Relaxed point defects in Ag2CuPO4 (P1)

Each is one defect in a periodic cell, named by the atoms that it adds and removes. Nearby atoms may have rearranged, and its site needn't be the most stable one. Unless it was free, the lattice is the bulk crystal's, which may come from another functional.

O in place of one P atom (Ag16Cu8O33P7, charge -1, atomic moments summing to 2 μB), loosely relaxed in r2SCAN:
64
Lattice="9.8836 0.0001 -0.0654 -1.211 -5.6113 8.4272 -4.6639 -4.2274 -8.321" pbc="T T T"
Ag 2.496 -4.156 -6.425
Ag -2.302 -4.195 -6.3
O 3.853 -5.771 -5.399
O 5.706 -3.13 -5.273
O -1.031 -5.866 -5.201
O 0.811 -3.371 -5.152
Ag 2.193 -7.004 -4.158
Cu 4.403 -3.908 -4.078
Ag -2.132 -2.28 -4.112
Cu -0.269 -4.132 -3.955
O -3.959 -5.313 -3.096
O 1.014 -5.409 -2.988
O 3.074 -3.935 -2.731
O -1.739 -4.16 -2.649
Ag -0.613 -6.994 -2.174
Ag 4.358 -6.98 -2.189
Ag 0.06 -2.052 -2.177
Ag 4.81 -2.003 -2.105
P -3.003 -4.762 -2.024
P 1.998 -4.727 -1.978
O 0.897 -8.628 -1.288
O 6.164 -3.718 -1.217
O 7.873 -1.069 -1.151
O -4.205 -8.632 -1.134
O -2.524 -5.951 -1.116
O 2.652 -5.853 -1.145
O 1.2 -3.773 -1.071
O 2.939 -0.985 -1.147
Ag 4.487 -4.899 -0.024
Ag 0.014 -0.036 0.001
Cu 1.838 -1.861 0.121
Cu 6.719 -1.847 0.114
Cu 1.015 -7.49 0.199
Cu -3.678 -6.795 0.169
Ag -0.574 -5.238 0.209
Ag -0.926 -9.607 0.312
O -1.52 -3.161 1.038
O -2.412 -8.054 1.14
O 3.414 -3.085 1.071
O 3.009 -8.234 1.193
O 5.028 -6.802 1.602
O 0.776 -6.36 1.583
Ag 2.086 -4.739 1.596
O 5.647 -2.087 1.627
O 0.679 -2.005 1.601
O -1.533 -7.229 1.947
Ag 6.775 -4.696 1.883
P -0.624 -2.601 2.158
P 4.349 -2.646 2.218
P 3.899 -7.586 2.267
O -2.257 -6.549 2.94
O 4.804 -3.882 3.051
O -0.164 -3.77 3.089
O 3.123 -6.644 3.208
Ag 1.115 -7.505 3.552
Ag 1.814 -2.907 4.145
Cu 3.676 -4.797 4.282
Cu -1.237 -4.68 4.299
O 5.214 -6.146 5.269
O 0.304 -6.014 5.257
O 7.507 -5.11 5.621
O 2.492 -4.816 5.762
P 6.209 -5.569 6.276
P 1.22 -5.442 6.346

O in place of one P atom (Ag16Cu8O33P7, charge -3), loosely relaxed in r2SCAN:
64
Lattice="9.8836 0.0001 -0.0654 -1.211 -5.6113 8.4272 -4.6639 -4.2274 -8.321" pbc="T T T"
Ag -4.498 -4.193 -8.253
Ag -2.076 -4.125 -6.393
Ag 2.528 -3.925 -6.118
O 3.796 -5.824 -5.454
O 0.508 -3.609 -5.43
O 5.824 -3.228 -5.291
O -1.276 -5.943 -5.202
Ag -2.127 -2.2 -4.215
Cu 4.499 -4.182 -4.146
Cu -0.446 -4.095 -3.972
O -3.859 -5.422 -3.12
O 0.966 -5.589 -2.971
O 2.962 -4.028 -2.99
Ag 4.797 -2.037 -2.632
O -1.625 -4.337 -2.516
Ag -0.021 -2.169 -2.175
Ag 4.396 -7.108 -2.139
P 1.986 -4.8 -2.102
P -3.001 -4.768 -2.019
Ag -0.685 -6.979 -1.916
O 1.42 -8.362 -1.513
O 6.144 -3.59 -1.435
O 2.825 -1.221 -1.33
O 2.742 -5.833 -1.222
O 1.223 -3.844 -1.161
O -4.048 -8.719 -1.127
O -2.676 -5.867 -0.954
O 7.798 -0.938 -0.983
Ag 4.455 -4.661 -0.205
Cu 1.774 -1.959 0.047
Cu 1.175 -7.439 0.104
Cu 6.581 -1.611 0.241
Cu -3.876 -6.635 0.26
Ag -0.44 -5.184 0.256
Ag -0.777 -9.24 0.49
O -1.581 -3.168 0.959
O -2.508 -7.835 1.1
O 3.298 -3.177 1.106
O 2.993 -8.325 1.327
O 0.61 -2.024 1.526
O 0.809 -6.524 1.611
O 4.888 -6.766 1.676
Ag 2.131 -4.932 1.702
O 5.475 -2.071 1.654
O -1.623 -6.902 1.794
Ag 6.588 -4.551 1.806
P -0.681 -2.629 2.081
P 4.201 -2.663 2.252
P 3.879 -7.652 2.411
O -2.284 -6.255 2.924
O -0.218 -3.797 3.007
O 4.687 -3.867 3.113
O 3.144 -6.827 3.458
Ag 0.192 -7.431 3.812
Ag 1.746 -3.099 4.201
Ag 6.878 -2.872 4.178
Cu -1.176 -4.741 4.298
Cu 3.766 -4.756 4.498
O 0.766 -5.67 4.989
O 5.444 -5.985 5.247
O 7.884 -5.484 5.724
O 2.875 -4.969 6.165
P 6.441 -5.524 6.299
P 1.423 -5.489 6.354

O in place of one P atom (Ag16Cu8O33P7, charge -2, atomic moments summing to 1 μB), loosely relaxed in r2SCAN:
64
Lattice="9.8836 0.0001 -0.0654 -1.211 -5.6113 8.4272 -4.6639 -4.2274 -8.321" pbc="T T T"
Ag -2.255 -4.168 -6.329
Ag 2.679 -4.12 -6.309
O 3.879 -5.843 -5.382
O 0.73 -3.559 -5.331
O 5.721 -3.129 -5.301
O -1.077 -5.924 -5.209
Ag 2.19 -7.012 -4.161
Cu 4.442 -3.88 -4.076
Ag -2.188 -2.288 -4.111
Cu -0.346 -4.169 -4.043
O -3.913 -5.357 -3.108
O 0.994 -5.419 -3.024
O 3.047 -3.934 -2.819
O -1.703 -4.192 -2.64
Ag 0.081 -2.057 -2.297
Ag -0.607 -6.998 -2.196
Ag 4.382 -6.996 -2.199
Ag 4.792 -2.008 -2.139
P -2.985 -4.774 -2.032
P 1.987 -4.716 -2.041
O 0.859 -8.651 -1.261
O 6.177 -3.704 -1.264
O 2.654 -5.832 -1.204
O -4.174 -8.625 -1.06
O -2.522 -5.943 -1.096
O 1.205 -3.743 -1.14
O 7.872 -1.069 -1.13
O 2.939 -0.997 -1.138
Ag 4.482 -4.885 -0.1
Ag 0.003 -0.056 0.018
Cu 1.836 -1.865 0.123
Cu 0.989 -7.469 0.178
Cu -3.685 -6.75 0.191
Ag -0.569 -5.236 0.151
Cu 6.727 -1.82 0.161
Ag -0.847 -9.558 0.597
O -1.513 -3.183 1.023
O 3.444 -3.087 1.034
O 3.028 -8.202 1.176
O -2.406 -7.944 1.212
O 0.78 -6.3 1.522
O 5.023 -6.761 1.623
Ag 2.134 -4.741 1.555
O 0.692 -2.055 1.602
O 5.658 -2.109 1.668
Ag 6.747 -4.693 1.862
O -1.526 -7.154 2.043
P -0.61 -2.658 2.152
P 4.346 -2.675 2.216
P 3.894 -7.558 2.28
O 4.778 -3.919 3.042
O -2.25 -6.475 3.056
O -0.164 -3.839 3.069
O 3.111 -6.662 3.234
Ag 0.835 -7.443 3.539
Ag 1.796 -2.966 4.147
Cu 3.662 -4.834 4.293
Cu -1.265 -4.705 4.298
O 5.235 -6.142 5.276
O 0.313 -5.938 5.293
O 7.507 -5.072 5.677
O 2.52 -4.799 5.818
P 6.205 -5.567 6.305
P 1.244 -5.42 6.396

Ag in place of one O atom (Ag17Cu8O31P8, charge +1), loosely relaxed in r2SCAN:
64
Lattice="9.8836 0.0001 -0.0654 -1.211 -5.6113 8.4272 -4.6639 -4.2274 -8.321" pbc="T T T"
Ag -2.414 -4.11 -6.425
Ag 2.571 -4.105 -6.413
O -1.006 -5.722 -5.361
O 5.57 -3.106 -5.364
O 3.867 -5.805 -5.35
O 0.568 -3.118 -5.321
Ag -2.731 -6.857 -4.301
Ag 2.623 -2.161 -4.231
Cu 4.465 -3.996 -4.098
Ag 7.369 -2.261 -4.055
Cu -0.499 -3.977 -4.026
O 1.063 -5.369 -3.137
O -3.859 -5.288 -3.051
O 3.26 -4.169 -2.669
O -1.637 -4.162 -2.537
Ag -0.528 -6.881 -2.16
Ag 4.473 -6.919 -2.182
Ag 4.842 -2.085 -2.222
Ag -0.087 -2.012 -2.221
P 1.982 -4.76 -2.061
P -2.932 -4.745 -1.943
O 2.886 -1.038 -1.276
O 1.244 -3.698 -1.232
O 6.224 -3.69 -1.166
O 7.883 -0.927 -1.17
O -4.239 -8.659 -1.132
O 2.501 -5.917 -1.126
O 0.646 -8.598 -0.98
O -2.44 -5.926 -1.041
Ag 4.866 -0.185 -0.054
Ag 4.458 -4.909 -0.031
Ag -0.008 -0.015 -0.021
Cu 1.408 -6.78 0.149
Ag -0.376 -4.917 0.088
Cu 1.816 -1.894 0.054
Cu 6.839 -1.869 0.106
Cu -3.578 -6.784 0.189
O -2.027 -8.215 1.023
O 3.489 -3.073 0.996
O 2.913 -8.103 1.079
O -1.494 -3.169 1.075
O 0.19 -7.035 1.552
O 5.115 -6.922 1.56
O 5.722 -2.024 1.616
O 0.671 -1.947 1.567
Ag 6.686 -4.694 1.796
Ag 2.001 -4.739 1.864
P -1.098 -7.636 2.095
P 4.39 -2.568 2.145
P 3.845 -7.527 2.164
P -0.574 -2.611 2.192
O -1.904 -6.525 2.802
O 3.104 -6.495 3.024
O 4.804 -3.774 3.058
Ag -0.093 -4.379 3.642
Ag 6.979 -2.882 4.139
Cu 3.667 -4.604 4.328
Cu -2.207 -5.684 4.372
O 0.367 -5.92 5.138
O 5.12 -5.964 5.351
O 2.517 -4.737 5.818
O 7.241 -4.636 5.762
P 1.24 -5.398 6.323
P 6.032 -5.365 6.444

Ag in place of one O atom (Ag17Cu8O31P8, charge -1), loosely relaxed in r2SCAN:
64
Lattice="9.8836 0.0001 -0.0654 -1.211 -5.6113 8.4272 -4.6639 -4.2274 -8.321" pbc="T T T"
Ag 2.783 -4.157 -6.611
Ag -2.556 -4.236 -6.163
O 3.769 -5.663 -5.36
O 5.515 -3.135 -5.36
O 0.547 -3.505 -5.259
O -1.12 -5.864 -5.248
Ag 1.986 -6.868 -4.223
Cu 4.401 -3.97 -4.083
Cu -0.652 -3.978 -3.928
O -3.904 -5.291 -3.062
O 0.908 -5.322 -2.984
O 3.168 -4.168 -2.686
O -1.783 -4.003 -2.468
Ag 4.934 -1.981 -2.469
Ag -0.069 -1.966 -2.213
Ag -0.639 -6.983 -2.143
Ag 4.38 -6.796 -1.981
P 1.919 -4.708 -1.994
P -3.032 -4.701 -1.94
O 0.613 -8.772 -1.34
O -4.127 -8.547 -1.206
O 1.224 -3.612 -1.183
O 7.819 -1.097 -1.219
O 2.816 -1.026 -1.214
O 6.039 -3.717 -1.147
O -2.503 -5.883 -1.04
O 2.437 -5.85 -1.045
Ag 4.876 -0.221 -0.265
Ag 4.026 -9.769 -0.002
Ag -0.427 -4.928 0.047
Cu 1.311 -6.883 0.147
Ag 4.436 -4.921 0.101
Cu 6.728 -1.964 0.069
Cu 1.743 -1.862 0.12
Cu -3.528 -6.762 0.29
O 3.161 -7.877 0.961
O 3.354 -3.079 1.008
O -2.198 -8.482 1.149
O 8.279 -3.148 1.114
O 0.255 -8.077 1.211
O 5.559 -1.972 1.576
Ag 1.845 -4.797 1.75
O 0.607 -1.998 1.655
O 5.325 -6.9 1.81
Ag 6.78 -4.758 2.049
P -1.044 -8.066 2.081
P 4.28 -2.592 2.137
P 3.951 -7.488 2.218
P -0.697 -2.517 2.243
Ag -0.525 -5.848 2.602
O 4.775 -3.844 2.956
O 3.155 -6.499 3.073
O -0.272 -3.6 3.315
Ag -2.798 -7.108 3.749
Ag 1.331 -7.752 4.126
Cu 3.674 -4.71 4.238
Ag 1.842 -2.859 4.207
Cu -1.388 -4.37 4.588
O 5.521 -6.098 4.999
O 0.272 -5.936 5.192
O 2.555 -4.95 5.729
O 7.53 -4.844 5.975
P 6.183 -5.536 6.271
P 1.214 -5.428 6.307

Ag in place of one O atom (Ag17Cu8O31P8, charge -3), loosely relaxed in r2SCAN:
64
Lattice="9.8836 0.0001 -0.0654 -1.211 -5.6113 8.4272 -4.6639 -4.2274 -8.321" pbc="T T T"
Ag 2.815 -4.26 -6.491
Ag -2.44 -4.103 -6.325
O 5.514 -3.201 -5.434
O -1.229 -5.824 -5.276
O 3.837 -5.715 -5.28
O 0.491 -3.469 -5.329
Ag 1.891 -6.938 -4.13
Cu 4.396 -3.964 -4.096
Ag -2.849 -7.085 -4.018
Cu -0.711 -3.904 -4.002
O 5.948 -5.251 -3.101
O 0.927 -5.19 -3.051
O 3.136 -3.962 -2.687
O -1.85 -3.893 -2.54
Ag 4.932 -1.982 -2.474
Ag -0.581 -6.987 -2.275
Ag 4.296 -6.868 -2.194
Ag -0.168 -1.941 -2.187
P 1.915 -4.602 -2.028
P -3.036 -4.65 -1.948
O 0.552 -8.753 -1.299
O -4.041 -8.474 -1.329
O 1.178 -3.568 -1.173
O -2.43 -5.817 -1.084
O 2.465 -5.774 -1.135
O 6.032 -3.709 -1.115
O 7.723 -1.112 -1.061
O 2.693 -1.022 -1.122
Ag 4.83 -0.314 -0.205
Ag 4.023 -9.768 -0.009
Ag -0.395 -4.967 0.032
Cu 1.371 -6.908 0.064
Ag 4.447 -4.989 0.111
Cu 6.685 -2.066 0.2
Cu 1.674 -1.837 0.219
Cu -3.42 -6.7 0.286
O 3.215 -7.836 0.897
O 3.339 -3.023 0.933
O -2.039 -8.318 1.03
O 0.453 -8.207 1.189
O -1.427 -3.081 1.155
Ag 1.872 -4.859 1.707
O 5.516 -1.983 1.691
O 5.423 -7.035 1.76
O 0.75 -2.01 1.842
P -0.865 -7.995 1.988
P 4.18 -2.578 2.14
P 4.018 -7.527 2.163
Ag 6.733 -4.702 2.192
P -0.597 -2.552 2.323
Ag -0.531 -5.805 2.567
O 4.554 -3.863 2.941
O 3.288 -6.514 3.039
O -0.222 -3.644 3.384
Ag -2.802 -7.017 3.75
Ag 1.367 -7.669 3.99
Cu 3.56 -4.724 4.246
Cu 8.213 -4.603 4.425
O 5.487 -6.151 5.144
O 0.227 -6.003 5.215
O 2.595 -5.251 5.726
O 7.526 -4.907 6.18
P 1.183 -5.484 6.303
P 6.142 -5.56 6.401

Cu in place of one O atom (Ag16Cu9O31P8, charge +1), loosely relaxed in r2SCAN:
64
Lattice="9.8836 0.0001 -0.0654 -1.211 -5.6113 8.4272 -4.6639 -4.2274 -8.321" pbc="T T T"
Ag -2.427 -4.128 -6.467
Ag 2.624 -4.145 -6.395
O 5.587 -3.087 -5.357
O 3.893 -5.851 -5.317
O -1.061 -5.719 -5.349
O 0.59 -3.13 -5.338
Ag -2.788 -6.886 -4.289
Cu 4.455 -3.976 -4.12
Ag 7.424 -2.211 -4.114
Cu -0.491 -3.977 -4.045
O 1.065 -5.39 -3.147
O -3.869 -5.263 -3.063
O 3.235 -4.139 -2.702
O -1.635 -4.159 -2.561
Ag 4.502 -6.893 -2.199
Ag 4.805 -2.058 -2.24
Ag -0.126 -2.049 -2.204
Ag -0.523 -6.869 -2.13
P 1.979 -4.763 -2.08
P -2.933 -4.723 -1.96
O 2.728 -1.086 -1.414
O 1.23 -3.711 -1.245
O 6.223 -3.657 -1.196
O 7.882 -0.959 -1.152
O -4.262 -8.648 -1.14
O -2.46 -5.907 -1.05
O 2.524 -5.905 -1.141
O 0.681 -8.612 -0.986
Ag 4.844 -0.178 -0.093
Ag 9.858 -0.039 -0.051
Ag 4.455 -4.876 -0.042
Cu 1.786 -1.907 0.037
Cu 1.444 -6.778 0.135
Ag -0.377 -4.936 0.082
Cu 6.821 -1.894 0.123
Cu -3.582 -6.767 0.19
O -2.013 -8.211 1.017
O 3.447 -3.1 1.03
O 2.938 -8.095 1.079
O -1.515 -3.276 1.15
O 0.234 -7.076 1.531
O 5.132 -6.898 1.576
O 0.692 -2.086 1.591
O 5.664 -2.005 1.605
Ag 6.628 -4.716 1.866
Ag 1.894 -4.747 1.959
P -1.069 -7.639 2.082
P 3.858 -7.51 2.168
P 4.349 -2.565 2.166
P -0.571 -2.708 2.251
O -1.834 -6.506 2.797
O 3.105 -6.486 3.027
O 4.775 -3.759 3.092
Cu -0.044 -4.308 3.699
Ag 1.375 -7.726 4.182
Ag 7.029 -2.921 4.17
Cu -2.053 -5.66 4.381
Cu 3.664 -4.597 4.381
O 0.422 -5.687 4.976
O 5.153 -5.972 5.349
O 7.295 -4.675 5.779
O 2.58 -4.755 5.924
P 1.217 -5.348 6.282
P 6.066 -5.386 6.447

Cu in place of one O atom (Ag16Cu9O31P8, charge -1), loosely relaxed in r2SCAN:
64
Lattice="9.8836 0.0001 -0.0654 -1.211 -5.6113 8.4272 -4.6639 -4.2274 -8.321" pbc="T T T"
Ag 2.797 -4.219 -6.487
Ag -2.443 -4.162 -6.325
O 5.543 -3.193 -5.421
O -1.174 -5.819 -5.283
O 3.766 -5.847 -5.329
O 0.559 -3.3 -5.25
Ag 1.975 -6.936 -4.137
Cu 4.395 -3.962 -4.12
Cu -0.661 -3.853 -3.982
O -3.915 -5.283 -3.095
O 0.881 -5.279 -3.031
O 3.103 -4.053 -2.745
O -1.827 -3.931 -2.554
Ag 4.896 -1.956 -2.434
Ag -0.682 -6.972 -2.224
Ag 4.427 -6.819 -2.061
Ag -0.126 -1.967 -2.131
P -3.04 -4.657 -1.991
P 1.895 -4.671 -2.041
O 0.56 -8.721 -1.276
O -4.069 -8.532 -1.173
O 6.007 -3.694 -1.195
O 1.181 -3.643 -1.158
O 7.771 -1.051 -1.165
O -2.473 -5.815 -1.082
O 2.465 -5.838 -1.146
O 2.767 -1.055 -1.125
Ag 4.824 -0.183 -0.153
Cu 1.426 -6.943 0.04
Ag -5.852 -9.816 0.106
Ag -0.399 -5.065 0.078
Ag 4.43 -4.949 0.073
Cu 6.674 -1.953 0.084
Cu 1.711 -1.925 0.184
Cu -3.457 -6.732 0.27
O 3.277 -7.851 0.893
O -2.021 -8.227 1.113
O -1.632 -3.211 1.089
O 3.323 -3.159 1.055
O 0.486 -8.019 1.294
O 5.514 -1.982 1.579
O 0.621 -2.196 1.728
O 5.442 -6.956 1.828
Ag 1.8 -4.958 1.823
Ag 6.708 -4.747 2.015
P -0.864 -7.84 2.057
P 4.037 -7.516 2.181
P -0.737 -2.674 2.209
P 4.235 -2.593 2.156
Cu -0.625 -5.768 2.581
O 3.258 -6.515 3.04
O 4.752 -3.795 3.036
O -0.404 -3.885 3.202
Ag -2.761 -6.967 3.794
Ag 1.382 -7.628 4.072
Ag 1.771 -2.884 4.174
Cu 3.643 -4.715 4.266
Cu -1.428 -4.51 4.619
O 5.475 -6.039 5.055
O 0.228 -5.959 5.27
O 2.571 -5.11 5.753
O 7.477 -4.783 6.054
P 6.129 -5.488 6.332
P 1.204 -5.467 6.363

Cu in place of one P atom (Ag16Cu9O32P7, charge -4), loosely relaxed in r2SCAN:
64
Lattice="9.8836 0.0001 -0.0654 -1.211 -5.6113 8.4272 -4.6639 -4.2274 -8.321" pbc="T T T"
Ag 0.255 -4.21 -8.255
Ag -2.111 -4.109 -6.578
Ag 2.395 -3.904 -6.569
O 3.813 -5.666 -5.594
O -1.099 -5.989 -5.409
O 0.599 -3.459 -5.409
O 5.664 -3.328 -5.448
Cu -0.505 -4.218 -4.162
Cu 4.357 -4.028 -4.223
Ag -2.418 -2.256 -4.184
O 5.825 -5.396 -3.187
O 0.97 -5.52 -3.016
O -1.85 -4.215 -2.789
O 3.143 -4.213 -2.803
Ag 0.19 -2.132 -2.564
Ag 4.883 -1.951 -2.583
Ag 4.355 -6.97 -2.157
P -3.092 -4.751 -2.1
P 1.929 -4.764 -2.069
Ag -0.508 -6.813 -1.544
O 6.077 -3.651 -1.374
O 2.922 -1.076 -1.443
O 1.196 -3.67 -1.291
O -2.59 -5.887 -1.165
O 7.883 -0.99 -1.237
O -4.187 -8.705 -1.142
O 2.507 -5.827 -1.075
O 0.787 -8.631 -1.019
Ag 0.033 -0.147 -0.175
Ag 4.537 -5.011 -0.019
Cu 1.91 -1.946 -0.025
Cu 6.764 -1.867 0.045
Cu -3.559 -6.824 0.163
Cu 1.437 -6.456 0.331
O -2.171 -8.071 0.8
Ag -1.038 -5.324 0.869
O -1.447 -3.071 0.89
O 3.354 -3.319 0.966
O 2.986 -8.236 1.062
O 5.09 -7.007 1.533
O 5.617 -2.293 1.49
O 0.723 -1.91 1.508
O 0.448 -6.685 1.805
P -0.602 -2.495 2.026
P 4.298 -2.797 2.061
P 3.895 -7.715 2.179
Ag 1.869 -4.922 2.382
Cu -1.643 -7.429 2.456
Ag 6.613 -5.331 2.548
O 4.727 -3.984 3.001
O -0.184 -3.607 3.044
O 3.23 -6.766 3.174
Ag 1.072 -7.693 3.947
Ag 6.864 -2.716 3.947
O -1.705 -6.594 4.146
Ag 1.841 -2.789 4.155
Cu -1.232 -4.654 4.296
Cu 3.75 -4.521 4.514
O 0.74 -5.543 4.926
O 5.327 -5.82 5.217
O 7.486 -4.626 5.88
O 2.753 -4.632 6.092
P 1.383 -5.326 6.283
P 6.22 -5.339 6.381

Cu in place of one P atom (Ag16Cu9O32P7, charge -3, atomic moments summing to 1 μB), loosely relaxed in r2SCAN:
64
Lattice="9.8836 0.0001 -0.0654 -1.211 -5.6113 8.4272 -4.6639 -4.2274 -8.321" pbc="T T T"
Ag 2.405 -3.894 -6.654
Ag -2.22 -4.168 -6.554
O 3.72 -5.618 -5.567
O -1.096 -5.957 -5.405
O 0.621 -3.491 -5.37
O 5.624 -3.248 -5.403
Cu 4.375 -3.99 -4.152
Cu -0.524 -4.16 -4.116
Ag 7.403 -2.254 -4.145
O 1.024 -5.492 -3.052
O 5.839 -5.422 -3.148
O -1.839 -4.226 -2.746
O 3.177 -4.171 -2.72
Ag 0.175 -2.09 -2.458
Ag 4.905 -1.955 -2.415
Ag 4.336 -6.999 -2.174
P -3.074 -4.788 -2.059
P 1.94 -4.764 -2.047
Ag -0.48 -6.824 -1.734
O 2.866 -1.09 -1.457
O 1.176 -3.698 -1.255
O 6.104 -3.701 -1.306
O -4.179 -8.682 -1.223
O 7.949 -0.931 -1.233
O -2.553 -5.923 -1.129
O 2.494 -5.851 -1.064
O 0.733 -8.643 -0.977
Ag 4.517 -5.009 -0.05
Cu 1.844 -1.954 -0.026
Cu 6.801 -1.859 0.003
Ag 4.874 -0.042 0.02
Cu -3.542 -6.863 0.185
Cu 1.391 -6.535 0.31
Ag -0.975 -5.29 0.774
O -2.243 -8.196 0.867
O -1.461 -3.069 0.945
O 3.306 -3.351 1.023
O 3.002 -8.124 1.074
O 5.55 -2.234 1.386
O 0.653 -1.794 1.52
O 5.117 -6.923 1.602
O 0.392 -6.687 1.812
P 4.293 -2.765 2.057
P -0.646 -2.416 2.061
P 3.888 -7.622 2.218
Ag 1.855 -4.875 2.254
Cu -1.596 -7.552 2.466
Ag 6.631 -5.314 2.492
O 4.797 -3.919 3.003
O -0.164 -3.469 3.122
O 3.201 -6.666 3.186
Cu -0.996 -5.028 3.744
Ag 1.109 -7.764 3.965
O -1.712 -6.664 4.138
Ag 6.934 -2.889 4.058
Ag 1.907 -2.801 4.178
Cu 3.792 -4.557 4.478
O 0.758 -5.597 4.867
O 5.326 -5.843 5.249
O 7.409 -4.516 5.836
O 2.762 -4.687 6.045
P 1.379 -5.347 6.233
P 6.217 -5.293 6.394
Ag -1.157 -5.637 8.264

P in place of one O atom (Ag16Cu8O31P9, charge +1), loosely relaxed in r2SCAN:
64
Lattice="9.8836 0.0001 -0.0654 -1.211 -5.6113 8.4272 -4.6639 -4.2274 -8.321" pbc="T T T"
Ag 0.3 -4.237 -8.297
Ag 5.236 -4.209 -8.345
Ag 2.489 -4.257 -6.391
Ag -2.3 -3.914 -6.378
O -1.211 -5.743 -5.495
O 5.187 -3.433 -5.442
O 0.662 -3.08 -5.409
O 3.709 -5.916 -5.277
Ag -2.79 -6.988 -4.137
Cu -0.486 -3.914 -4.121
Cu 4.271 -4.115 -3.98
Ag 2.517 -2.164 -4.045
O 5.907 -5.288 -3.165
O 1.011 -5.182 -3.101
O -1.878 -3.87 -2.801
O 3.156 -3.94 -2.481
Ag 4.37 -6.907 -2.275
Ag -0.428 -6.926 -2.187
Ag -0.075 -2.006 -2.157
Ag 4.872 -2 -2.168
P -2.995 -4.651 -2.087
P 1.91 -4.669 -1.957
O -2.302 -5.822 -1.308
O 2.484 -5.891 -1.162
O 6.132 -3.747 -1.176
O 7.909 -0.994 -1.159
O 0.766 -8.617 -1.098
O -4.111 -8.522 -1.094
O 1.135 -3.714 -1.037
O 2.911 -0.961 -1.013
Cu -3.331 -6.919 -0.056
Cu 6.763 -1.942 0.035
Cu 1.422 -6.779 0.136
Ag -0.495 -4.973 0.071
Ag 4.501 -5.195 0.17
Cu 1.791 -1.884 0.198
O -1.661 -7.816 0.921
O 2.776 -8.102 1.01
O 3.304 -3.31 1.042
O 8.192 -3.334 1.146
O 5.486 -2.074 1.436
O 0.434 -1.987 1.512
P 5.55 -7.049 1.779
O 0.462 -6.805 1.76
Ag 6.706 -4.909 1.857
Ag 1.838 -4.822 2.088
P 4.222 -2.627 2.086
P -0.885 -7.4 2.187
P -0.725 -2.676 2.231
P 3.595 -7.736 2.259
O -1.62 -6.396 3.066
O -0.097 -3.79 3.135
O 4.727 -3.72 3.1
O 2.974 -6.687 3.178
Ag 6.313 -7.62 4.088
Ag 6.699 -2.866 4.23
Cu -1.231 -4.695 4.374
Cu 3.686 -4.625 4.375
O 5.215 -6.012 5.299
O 0.276 -5.983 5.397
O 7.419 -4.814 5.738
O 2.557 -4.92 5.827
P 1.256 -5.424 6.442
P 6.164 -5.432 6.371

P in place of one O atom (Ag16Cu8O31P9, charge -1), loosely relaxed in r2SCAN:
64
Lattice="9.8836 0.0001 -0.0654 -1.211 -5.6113 8.4272 -4.6639 -4.2274 -8.321" pbc="T T T"
Ag 2.437 -4.002 -6.566
Ag -2.419 -4.209 -6.25
O 3.735 -5.56 -5.468
O -1.06 -5.866 -5.259
O 5.549 -3.13 -5.331
O 0.525 -3.266 -5.245
Ag 2.599 -2.165 -4.247
Ag -2.378 -2.225 -4.075
Cu 4.436 -3.988 -4.044
Cu -0.517 -4.067 -3.89
O 1.071 -5.407 -3.063
O -3.781 -5.177 -3.063
Ag 4.638 -7.017 -2.683
O 3.257 -4.197 -2.592
O -1.62 -4.076 -2.359
Ag -0.582 -6.929 -2.151
Ag 4.897 -2.072 -2.229
Ag -0.112 -2.057 -2.073
P 1.994 -4.813 -1.973
P -2.925 -4.725 -1.872
O -4.095 -8.626 -1.19
O 2.963 -1.063 -1.192
O 7.776 -1.022 -1.224
O 0.645 -8.65 -1.142
O 2.504 -5.972 -1.056
O 1.243 -3.762 -1.146
O -2.447 -5.967 -1.043
O 6.166 -3.763 -1.048
Ag 4.001 -9.668 -0.21
Ag 4.831 -0.038 -0.082
Ag 4.446 -5.031 0.02
Cu 1.803 -1.88 0.066
Cu 6.66 -1.835 0.052
Cu -3.54 -6.83 0.234
Cu 1.334 -6.846 0.183
Ag -0.366 -4.856 0.334
O 8.266 -2.87 0.824
O 3.428 -3.149 1.026
O 2.93 -8.1 1.08
O -2.152 -8.256 1.197
O 0.485 -1.563 1.389
O 0.103 -7.192 1.603
O 5.132 -6.952 1.598
O 5.6 -1.961 1.588
Ag 6.95 -4.771 1.887
Ag 1.953 -4.837 1.974
P -0.721 -2.299 2.003
P 4.345 -2.629 2.148
P 3.858 -7.563 2.184
P -1.177 -7.712 2.264
O 3.116 -6.535 3.042
O 4.879 -3.835 2.993
O -1.902 -6.662 3.115
P 0.013 -3.956 3.059
Ag 6.887 -2.852 4.104
Ag 1.884 -2.8 4.107
Cu -1.366 -4.936 4.35
Cu 3.765 -4.667 4.287
O 5.208 -6.006 5.191
O 0.244 -6.128 5.317
O 2.518 -4.979 5.661
O 7.361 -4.794 5.8
P 1.25 -5.507 6.317
P 6.078 -5.439 6.327
